Relaxed crystal structures

FePt3 (Pm-3m), relaxed in PBEsol:
{"group": "Pm-3m", "cell": {"a": 3.852}, "sites": [["Fe", "1a", 0, 0, 0], ["Pt", "3c", 0, 0.5, 0.5]]}

FeNi (I41/amd), relaxed in r2SCAN:
{"group": "I4_1/amd", "origin": 1, "cell": {"a": 3.508, "c": 7.328}, "sites": [["Fe", "4a", 0, 0, 0], ["Ni", "4b", 0, 0, 0.5]]}

FePd4 (P4/mmm), relaxed in r2SCAN:
{"group": "P4/mmm", "cell": {"a": 3.876, "c": 19.298}, "sites": [["Fe", "2g", 0, 0, 0.1995], ["Fe", "2g", 0, 0, 0.4003], ["Pd", "1a", 0, 0, 0], ["Pd", "1c", 0.5, 0.5, 0], ["Pd", "2h", 0.5, 0.5, 0.2025], ["Pd", "2h", 0.5, 0.5, 0.4006], ["Pd", "4i", 0, 0.5, 0.1045], ["Pd", "4i", 0, 0.5, 0.3014], ["Pd", "2e", 0, 0.5, 0.5]]}
